Relaxed point defects in SnSiGe6 (I-42m)

Each is one defect in a periodic cell, named by the atoms that it adds and removes. Nearby atoms may have rearranged, and its site needn't be the most stable one. Unless it was free, the lattice is the bulk crystal's, which may come from another functional.

Ge in place of one Si atom (Ge37Si5Sn6, charge -8), loosely relaxed in r2SCAN:
48
Lattice="2.879 -8.637 -5.7365 2.879 8.637 -5.7365 8.637 -2.879 5.7365" pbc="T T T"
Ge 5.705 2.799 -8.668
Ge 8.547 -0.265 -8.525
Ge 5.858 -2.71 -8.201
Ge 4.179 1.27 -7.434
Ge 4.254 -4.361 -7.098
Ge 5.007 -0.81 -6.517
Sn 8.207 -2.72 -6.232
Ge 7.296 -0.098 -6.173
Si 11.451 -0.081 -5.838
Si 5.792 5.652 -5.776
Si 5.629 -5.773 -5.733
Sn 8.59 2.709 -5.695
Sn 3.036 2.809 -5.669
Sn 2.897 -2.639 -5.505
Ge 9.918 -1.446 -4.562
Ge 7.085 -4.371 -4.402
Ge 4.434 -7.209 -4.221
Ge 4.421 4.472 -4.168
Ge 12.82 -4.56 -4.146
Ge 5.2 -0.657 -4.041
Ge 7.055 1.169 -3.985
Ge 11.289 -2.882 -3.17
Ge 8.592 -5.747 -2.987
Ge 5.759 -2.865 -2.979
Ge 2.907 -0.222 -3.013
Ge 11.52 2.753 -2.879
Ge 8.793 -0.073 -2.829
Ge 5.735 2.91 -2.808
Ge 7.272 -7.33 -1.608
Ge 9.97 -4.254 -1.556
Ge 9.982 -10.075 -1.502
Ge 4.253 -4.319 -1.502
Ge 1.512 -1.606 -1.455
Ge 7.362 -1.599 -1.528
Ge 4.073 1.539 -1.502
Ge 7.278 4.271 -1.386
Ge 10.067 1.435 -1.35
Sn 5.76 -0.025 -0.182
Si 8.669 -2.91 -0.045
Si 8.656 2.824 -0.042
Sn 11.469 5.638 0.057
Ge 9.956 -7.381 1.358
Ge 7.331 -4.307 1.405
Ge 4.292 -1.549 1.369
Ge 7.262 1.483 1.402
Ge 10.02 -1.605 1.474
Ge 5.775 -2.966 2.772
Ge 8.642 -0.026 2.862

Ge in place of one Si atom (Ge37Si5Sn6, charge -3, atomic moments summing to 0.5 μB), loosely relaxed in r2SCAN:
48
Lattice="2.879 -8.637 -5.7365 2.879 8.637 -5.7365 8.637 -2.879 5.7365" pbc="T T T"
Ge 5.803 -2.959 -8.696
Ge 7.172 -1.41 -7.346
Ge 4.348 1.375 -7.311
Ge 4.401 -4.382 -7.179
Ge 4.998 -0.807 -6.547
Sn 8.609 -2.864 -5.764
Si 5.743 -5.738 -5.732
Sn 14.368 -2.897 -5.715
Sn 2.947 -2.779 -5.664
Sn 2.902 2.832 -5.735
Sn 8.509 2.752 -5.597
Ge 6.825 1.039 -4.361
Ge 4.405 -7.097 -4.265
Ge 7.09 -4.392 -4.25
Ge 10.08 -1.292 -4.307
Ge 4.47 4.328 -4.291
Ge 12.845 -4.408 -4.198
Ge 4.574 -1.177 -4.138
Ge 5.808 -8.634 -2.921
Ge 2.861 -5.722 -2.904
Ge 8.625 -5.736 -2.864
Ge 11.411 -2.818 -2.943
Ge 8.597 0.075 -2.898
Ge 5.839 2.809 -2.916
Ge 11.504 2.852 -2.853
Ge 8.626 5.735 -2.868
Ge 5.788 -2.885 -2.826
Ge 2.865 0.01 -2.81
Ge 9.976 -9.985 -1.464
Ge 9.973 -4.208 -1.45
Ge 7.365 -1.536 -1.456
Ge 7.256 -7.247 -1.444
Ge 4.264 -4.264 -1.438
Ge 1.511 -1.541 -1.434
Ge 9.99 1.506 -1.414
Ge 4.219 1.585 -1.45
Ge 7.266 4.216 -1.442
Si 8.613 -8.628 -0.023
Si 2.893 -2.902 -0.018
Si 8.632 -2.904 0.024
Sn 5.791 0.014 -0.047
Si 8.65 2.893 0.011
Ge 9.969 -7.261 1.426
Ge 4.269 -1.529 1.433
Ge 7.259 -4.272 1.475
Ge 9.982 -1.557 1.511
Ge 7.286 1.548 1.49
Ge 8.646 0.005 2.87

Ge in place of one Si atom (Ge37Si5Sn6, charge -7, atomic moments summing to 0.5 μB), loosely relaxed in r2SCAN:
48
Lattice="2.879 -8.637 -5.7365 2.879 8.637 -5.7365 8.637 -2.879 5.7365" pbc="T T T"
Ge 5.689 2.826 -8.687
Ge 8.555 -0.204 -8.554
Ge 5.918 -2.73 -8.24
Ge 4.212 1.267 -7.407
Ge 4.311 -4.409 -7.191
Ge 5.074 -0.808 -6.511
Sn 8.23 -2.72 -6.206
Ge 7.373 -0.069 -6.223
Si 11.434 -0.064 -5.843
Si 5.786 5.669 -5.782
Si 5.62 -5.758 -5.712
Sn 8.492 2.66 -5.733
Sn 3.007 2.794 -5.676
Sn 2.985 -2.736 -5.603
Ge 9.94 -1.451 -4.538
Ge 7.083 -4.361 -4.395
Ge 4.406 -7.189 -4.237
Ge 4.425 4.439 -4.198
Ge 12.844 -4.537 -4.146
Ge 5.053 -0.683 -4.027
Ge 6.95 1.058 -3.938
Ge 11.312 -2.882 -3.121
Ge 8.613 -5.741 -2.996
Ge 5.791 -2.849 -2.955
Ge 8.621 5.669 -2.951
Ge 2.902 -0.082 -2.862
Ge 11.521 2.778 -2.896
Ge 8.786 -0.083 -2.807
Ge 5.74 2.885 -2.818
Ge 7.28 -7.298 -1.619
Ge 9.954 -10.057 -1.513
Ge 4.243 -4.28 -1.533
Ge 9.999 -4.296 -1.542
Ge 7.396 -1.626 -1.48
Ge 1.504 -1.592 -1.447
Ge 10.073 1.457 -1.364
Ge 4.119 1.578 -1.422
Ge 7.253 4.261 -1.403
Sn 5.788 -0.039 -0.158
Si 8.669 -2.995 -0.016
Si 8.669 2.864 -0.044
Sn 11.448 5.67 0.035
Ge 9.947 -7.338 1.329
Ge 7.254 -4.36 1.41
Ge 4.272 -1.538 1.378
Ge 7.283 1.503 1.388
Ge 10.002 -1.629 1.474
Ge 8.635 -0.044 2.831

One interstitial Si atom (Ge96Si17Sn16, charge +2), relaxed in r2SCAN:
129
Lattice="0 -11.516 -11.473 -11.516 0 -11.473 11.516 0 -11.473" pbc="T T T"
Ge 0.006 -8.641 -31.489
Ge -1.362 -10.197 -30.132
Sn 2.885 -8.647 -28.677
Si 0 -5.762 -28.663
Ge -4.406 -10.17 -27.221
Ge 1.354 -10.165 -27.211
Ge -1.346 -7.112 -27.211
Ge -2.879 -11.512 -25.808
Ge -5.748 -8.632 -25.815
Ge 0.003 -8.639 -25.806
Ge 5.759 -8.646 -25.814
Ge -2.875 -5.761 -25.807
Ge 2.885 -5.766 -25.809
Ge 0.002 -2.9 -25.821
Ge -7.285 -9.989 -24.433
Ge -1.536 -9.978 -24.415
Ge 4.225 -9.979 -24.414
Ge -4.216 -7.297 -24.414
Ge 1.543 -7.299 -24.416
Ge -1.531 -4.23 -24.414
Sn 0.004 -11.509 -22.952
Sn 5.765 -11.511 -22.958
Sn 0.004 -5.767 -22.953
Sn 0.007 -0.113 -22.957
Sn -5.753 -11.511 -22.946
Si -8.612 -8.645 -22.935
Si -2.876 -8.638 -22.935
Si 2.884 -8.637 -22.936
Si 8.626 -8.636 -22.936
Sn 5.763 -5.768 -22.947
Si -2.883 -2.901 -22.939
Si 2.893 -2.9 -22.933
Ge -4.223 -9.988 -21.481
Ge 1.534 -9.985 -21.483
Ge 7.288 -9.999 -21.468
Ge -7.277 -7.279 -21.472
Ge -1.526 -7.289 -21.483
Ge 4.232 -7.288 -21.482
Ge -4.235 -4.24 -21.479
Ge 1.532 -4.241 -21.485
Ge -1.555 -1.566 -21.454
Ge -9.936 -10.061 -21.436
Ge 2.886 -11.511 -20.08
Ge -5.749 -8.641 -20.074
Ge 0.003 -8.638 -20.078
Ge 5.758 -8.633 -20.075
Ge -8.62 -5.754 -20.069
Ge -2.877 -5.763 -20.078
Ge 2.883 -5.76 -20.075
Ge -5.754 -2.879 -20.076
Ge 0.007 -2.899 -20.07
Ge 5.759 -2.878 -20.066
Ge -2.883 -0.009 -20.07
Ge 8.581 -5.68 -19.996
Ge 2.932 -0.068 -20.005
Ge -7.08 -10.165 -18.664
Ge -1.336 -10.174 -18.686
Ge 4.425 -10.18 -18.684
Ge -10.146 -7.081 -18.66
Ge -4.414 -7.097 -18.681
Ge 1.346 -7.103 -18.685
Ge 7.086 -7.111 -18.657
Ge -7.088 -4.412 -18.677
Ge -1.345 -4.423 -18.679
Ge 4.417 -4.418 -18.681
Ge 1.33 -1.365 -18.66
Ge -4.416 -1.349 -18.676
Sn -2.877 -8.644 -17.228
Sn 2.891 -8.631 -17.229
Sn 8.638 -8.632 -17.204
Si -5.755 -5.761 -17.201
Si 0.009 -5.759 -17.209
Si 5.758 -5.747 -17.194
Sn -2.873 -2.881 -17.219
Sn 2.895 -2.878 -17.211
Sn 8.628 -2.88 -17.212
Si -5.752 -0.001 -17.203
Si 0.009 -0.002 -17.19
Si 5.763 -0.009 -17.197
Ge -4.411 -10.159 -15.759
Ge 1.383 -10.188 -15.77
Ge -1.369 -7.09 -15.767
Ge 4.419 -7.116 -15.755
Ge -10.149 -4.417 -15.751
Ge -4.408 -4.402 -15.756
Ge 1.34 -4.389 -15.761
Ge -7.096 -1.361 -15.757
Ge -7.102 -7.109 -15.747
Ge 7.115 -4.411 -15.738
Ge -1.359 -1.345 -15.749
Ge 4.41 -1.347 -15.739
Ge 0.01 -8.636 -14.402
Ge 2.936 -5.679 -14.396
Ge 8.582 -0.085 -14.402
Ge -8.618 -0.01 -14.351
Ge -2.886 -5.751 -14.35
Ge -5.753 -2.881 -14.34
Ge 0.007 -2.86 -14.347
Ge 5.76 -2.879 -14.347
Ge 2.883 0.001 -14.333
Ge -1.573 -10.049 -12.992
Ge -4.218 -7.288 -12.96
Ge 1.587 -7.237 -12.982
Ge -1.567 -4.185 -12.979
Ge -9.938 -1.577 -12.982
Ge -7.282 -4.233 -12.95
Ge 4.239 -4.201 -12.934
Ge 7.283 -1.56 -12.934
Ge -4.225 -1.532 -12.949
Ge 1.539 -1.53 -12.94
Si -0.037 -8.625 -11.467
Sn 5.76 -5.763 -11.486
Sn 0.009 -5.645 -11.485
Si -2.882 -2.862 -11.458
Si 2.892 -2.859 -11.465
Ge -4.245 -4.212 -10.025
Ge 1.569 -4.194 -9.976
Ge -7.269 -1.543 -10.023
Ge -1.522 -1.519 -10.01
Ge 4.245 -1.518 -10.006
Ge -1.577 -7.203 -9.947
Ge 0.002 -2.861 -8.596
Ge -2.876 0 -8.602
Ge -1.318 -4.393 -7.185
Ge -4.411 -1.341 -7.207
Ge 1.358 -1.337 -7.206
Sn 2.883 -2.882 -5.746
Si 0.002 -0.001 -5.738
Ge -1.328 -1.371 -4.29
